Relaxed crystal structures

Bi2Ge2Te5 (P-3m1), relaxed in r2SCAN:
{"group": "P-3m1", "cell": {"a": 4.235, "c": 19.411}, "sites": [["Te", "1a", 0, 0, 0], ["Bi", "2d", "1/3", "2/3", 0.1096], ["Te", "2d", "2/3", "1/3", 0.2018], ["Te", "2c", 0, 0, 0.3794], ["Ge", "2d", "1/3", "2/3", 0.4519]]}

CaPtGe (P213), relaxed in PBEsol:
{"group": "P2_13", "cell": {"a": 6.425}, "sites": [["Ca", "4a", 0.1239, 0.1239, 0.1239], ["Pt", "4a", 0.8207, 0.8207, 0.8207], ["Ge", "4a", 0.4277, 0.4277, 0.4277]]}

Ba2Pt2PbGe (P21), relaxed in r2SCAN:
{"group": "P2_1", "cell": {"a": 7.067, "b": 6.996, "c": 7.053, "beta": 91.24}, "sites": [["Ba", "2a", 0.1091, 0.117, 0.8562], ["Ba", "2a", 0.4047, 0.9107, 0.3521], ["Pt", "2a", 0.8052, 0.8605, 0.6091], ["Pt", "2a", 0.643, 0.1876, 0.069], ["Ge", "2a", 0.416, 0.4286, 0.1495], ["Pb", "2a", 0.0873, 0.605, 0.664]]}

KAuGe (P213), relaxed in r2SCAN:
{"group": "P2_13", "cell": {"a": 6.892}, "sites": [["K", "4a", 0.1211, 0.1211, 0.1211], ["Au", "4a", 0.8484, 0.8484, 0.8484], ["Ge", "4a", 0.4094, 0.4094, 0.4094]]}

IrGaGe (C2/m), relaxed in r2SCAN:
{"group": "C2/m", "cell": {"a": 8.904, "b": 3.446, "c": 7.31, "beta": 120.07}, "sites": [["Ir", "4i", 0.1544, 0, 0.2009], ["Ga", "4i", 0.3961, 0, 0.1035], ["Ge", "4i", 0.1537, 0, 0.5507]]}

MgPtGe (F-43m), relaxed in PBEsol:
{"group": "F-43m", "cell": {"a": 6.028}, "sites": [["Mg", "4b", 0.5, 0.5, 0.5], ["Pt", "4c", 0.25, 0.25, 0.25], ["Ge", "4a", 0, 0, 0]]}

IrAlGe (P4mm), relaxed in r2SCAN:
{"group": "P4mm", "cell": {"a": 2.928, "c": 5.629}, "sites": [["Ir", "1a", 0, 0, 0], ["Al", "1b", 0.5, 0.5, 0.2729], ["Ge", "1b", 0.5, 0.5, 0.7143]]}

OsGe2 (P4/mmm), relaxed in PBEsol:
{"group": "P4/mmm", "cell": {"a": 2.982, "c": 5.478}, "sites": [["Os", "1a", 0, 0, 0], ["Ge", "2h", 0.5, 0.5, 0.2753]]}

OsGeSi (P4mm), relaxed in PBEsol:
{"group": "P4mm", "cell": {"a": 2.928, "c": 5.366}, "sites": [["Os", "1a", 0, 0, 0], ["Si", "1b", 0.5, 0.5, 0.2532], ["Ge", "1b", 0.5, 0.5, 0.6978]]}

IrGaGe (P4mm), relaxed in PBEsol:
{"group": "P4mm", "cell": {"a": 2.925, "c": 5.633}, "sites": [["Ir", "1a", 0, 0, 0], ["Ga", "1b", 0.5, 0.5, 0.2902], ["Ge", "1b", 0.5, 0.5, 0.7242]]}

IrGaGe (P4mm), relaxed in r2SCAN:
{"group": "P4mm", "cell": {"a": 2.942, "c": 5.618}, "sites": [["Ir", "1a", 0, 0, 0], ["Ga", "1b", 0.5, 0.5, 0.2899], ["Ge", "1b", 0.5, 0.5, 0.7253]]}
